Relaxed structures: Fm-3m LiCl(100) on P-3m1 BaMg2Bi2(0001)

5 cells of LiCl(100) on 3 of BaMg2Bi2(0001), with [001] along [11-20]; the film is strained by −0.6% and −4.4% in the plane and +2.0% along its normal. The learned potential PET-MAD placed the film on the substrate, for up to three pairs of terminations. DFT then relaxed up to 6 Å on each side of the interface, with the rest of the substrate held and the rest of the film rigid, and the same atoms of each slab alone.

The interface (9 Ba, 18 Bi, 40 Cl, 40 Li and 18 Mg atoms), relaxed in r2SCAN+rVV10:
125
Lattice="4.8605 0 0 -2.4302 12.6279 0 0 0 57.6" pbc="T T F"
Mg 2.427 1.406 7.028
Mg -0.003 5.615 7.028
Mg 2.427 9.824 7.028
Bi -0.001 2.807 7.58
Bi 2.43 7.017 7.58
Bi -0.001 11.226 7.58
Ba 0.003 0.004 9.88
Ba 2.433 4.213 9.88
Ba 0.003 8.422 9.88
Bi 2.43 1.403 12.083
Bi 0 5.612 12.083
Bi 2.43 9.822 12.083
Mg 0 2.806 13.015
Mg 2.43 7.016 13.015
Mg 0 11.225 13.015
Mg 2.43 1.403 15.03
Mg 0 5.612 15.03
Mg 2.43 9.822 15.03
Bi 0 2.806 15.962
Bi 2.43 7.016 15.962
Bi 0 11.225 15.962
Ba 0 0 18.147
Ba 2.43 4.209 18.147
Ba 0 8.419 18.147
Bi 2.43 1.403 20.331
Bi 0 5.612 20.331
Bi 2.43 9.822 20.331
Mg 0 2.806 21.263
Mg 2.43 7.016 21.263
Mg 0 11.225 21.263
Mg 2.43 1.403 23.278
Mg 0 5.612 23.278
Mg 2.43 9.822 23.278
Bi 0 2.806 24.21
Bi 2.43 7.016 24.21
Bi 0 11.225 24.21
Ba 0.004 0.024 26.421
Ba 2.437 4.2 26.395
Ba 0.002 8.412 26.388
Bi 0.013 5.634 28.587
Bi 2.44 1.443 28.715
Bi 2.436 9.754 28.776
Mg 0.005 11.232 29.194
Mg 0.013 2.879 29.437
Mg 2.444 6.903 29.398
Li 0.032 6.316 31.827
Cl 0.038 3.516 32.031
Cl 2.462 6.278 31.978
Li 2.471 8.992 32.048
Li 2.47 3.524 32.381
Cl 0.039 8.798 32.363
Li 0.045 1.083 32.637
Cl 2.476 1.103 32.635
Cl 2.478 11.325 32.573
Li 0.049 11.258 32.769
Cl 2.477 3.751 34.922
Cl 0.046 6.176 34.905
Li 0.047 8.675 34.911
Li 2.476 6.268 35.029
Cl 2.477 8.706 35.032
Cl 0.048 1.221 35.126
Li 2.48 1.166 35.062
Li 0.047 3.724 35.113
Li 2.481 11.216 35.073
Cl 0.049 11.242 35.152
Li 0.051 1.167 37.651
Cl 2.481 1.167 37.651
Cl 0.051 3.692 37.651
Li 2.481 3.692 37.651
Li 0.051 6.218 37.651
Cl 2.481 6.218 37.651
Cl 0.051 8.743 37.651
Li 2.481 8.743 37.651
Li 0.051 11.269 37.651
Cl 2.481 11.269 37.651
Cl 0.051 1.167 40.244
Li 2.481 1.167 40.244
Li 0.051 3.692 40.244
Cl 2.481 3.692 40.244
Cl 0.051 6.218 40.244
Li 2.481 6.218 40.244
Li 0.051 8.743 40.244
Cl 2.481 8.743 40.244
Cl 0.051 11.269 40.244
Li 2.481 11.269 40.244
Li 0.051 1.167 42.836
Cl 2.481 1.167 42.836
Cl 0.051 3.692 42.836
Li 2.481 3.692 42.836
Li 0.051 6.218 42.836
Cl 2.481 6.218 42.836
Cl 0.051 8.743 42.836
Li 2.481 8.743 42.836
Li 0.051 11.269 42.836
Cl 2.481 11.269 42.836
Cl 0.051 1.167 45.429
Li 2.481 1.167 45.429
Li 0.051 3.692 45.429
Cl 2.481 3.692 45.429
Cl 0.051 6.218 45.429
Li 2.481 6.218 45.429
Li 0.051 8.743 45.429
Cl 2.481 8.743 45.429
Cl 0.051 11.269 45.429
Li 2.481 11.269 45.429
Cl 2.482 1.165 47.991
Cl 0.051 3.69 47.991
Cl 2.482 6.216 47.991
Cl 0.052 8.741 47.991
Cl 2.482 11.267 47.991
Li 0.054 1.172 48.06
Li 2.485 3.697 48.06
Li 0.055 6.223 48.06
Li 2.485 8.748 48.06
Li 0.054 11.274 48.06
Li 2.482 1.169 50.442
Li 0.051 3.695 50.442
Li 2.482 6.221 50.442
Li 0.052 8.746 50.442
Li 2.482 11.272 50.442
Cl 0.052 1.165 50.632
Cl 2.482 3.69 50.632
Cl 0.052 6.216 50.632
Cl 2.482 8.742 50.632
Cl 0.052 11.267 50.632

The strained slab of Fm-3m LiCl(100) alone (40 Cl and 40 Li atoms), relaxed in r2SCAN+rVV10:
80
Lattice="4.8605 0 0 -2.4302 12.6279 0 0 0 32" pbc="T T F"
Cl 2.492 1.169 6.905
Cl 0.061 3.694 6.905
Cl 2.493 6.22 6.906
Cl 0.065 8.748 6.905
Cl 2.495 11.271 6.905
Li 0.061 1.175 7.109
Li 2.49 3.694 7.108
Li 0.062 6.223 7.109
Li 2.494 8.752 7.11
Li 0.066 11.276 7.107
Li 2.49 1.175 9.467
Li 0.062 3.701 9.474
Li 2.493 6.225 9.466
Li 0.066 8.752 9.462
Li 2.491 11.275 9.471
Cl 0.06 1.17 9.553
Cl 2.493 3.695 9.553
Cl 0.063 6.222 9.554
Cl 2.497 8.747 9.553
Cl 0.061 11.274 9.552
Li 0.062 1.172 12.114
Cl 2.492 1.172 12.114
Cl 0.062 3.697 12.114
Li 2.493 3.697 12.114
Li 0.062 6.223 12.114
Cl 2.492 6.223 12.114
Cl 0.062 8.748 12.114
Li 2.492 8.748 12.114
Li 0.062 11.274 12.114
Cl 2.492 11.274 12.114
Cl 0.062 1.172 14.707
Li 2.492 1.172 14.707
Li 0.062 3.697 14.707
Cl 2.493 3.697 14.707
Cl 0.062 6.223 14.707
Li 2.492 6.223 14.707
Li 0.062 8.748 14.707
Cl 2.492 8.748 14.707
Cl 0.062 11.274 14.707
Li 2.492 11.274 14.707
Li 0.062 1.172 17.3
Cl 2.492 1.172 17.3
Cl 0.062 3.697 17.3
Li 2.493 3.697 17.3
Li 0.062 6.223 17.3
Cl 2.492 6.223 17.3
Cl 0.062 8.748 17.3
Li 2.492 8.748 17.3
Li 0.062 11.274 17.3
Cl 2.492 11.274 17.3
Cl 0.062 1.172 19.892
Li 2.492 1.172 19.892
Li 0.062 3.697 19.892
Cl 2.493 3.697 19.892
Cl 0.062 6.223 19.892
Li 2.492 6.223 19.892
Li 0.062 8.748 19.892
Cl 2.492 8.748 19.892
Cl 0.062 11.274 19.892
Li 2.492 11.274 19.892
Li 0.066 1.177 22.523
Cl 2.493 1.17 22.455
Cl 0.063 3.695 22.455
Li 2.496 3.702 22.523
Li 0.066 6.228 22.523
Cl 2.493 6.221 22.455
Cl 0.063 8.746 22.455
Li 2.496 8.753 22.523
Li 0.066 11.279 22.523
Cl 2.493 11.272 22.455
Li 2.493 1.175 24.905
Li 0.063 3.7 24.905
Li 2.493 6.226 24.905
Li 0.063 8.751 24.905
Li 2.493 11.277 24.905
Cl 0.063 1.17 25.095
Cl 2.493 3.696 25.095
Cl 0.063 6.221 25.095
Cl 2.493 8.747 25.095
Cl 0.063 11.272 25.095
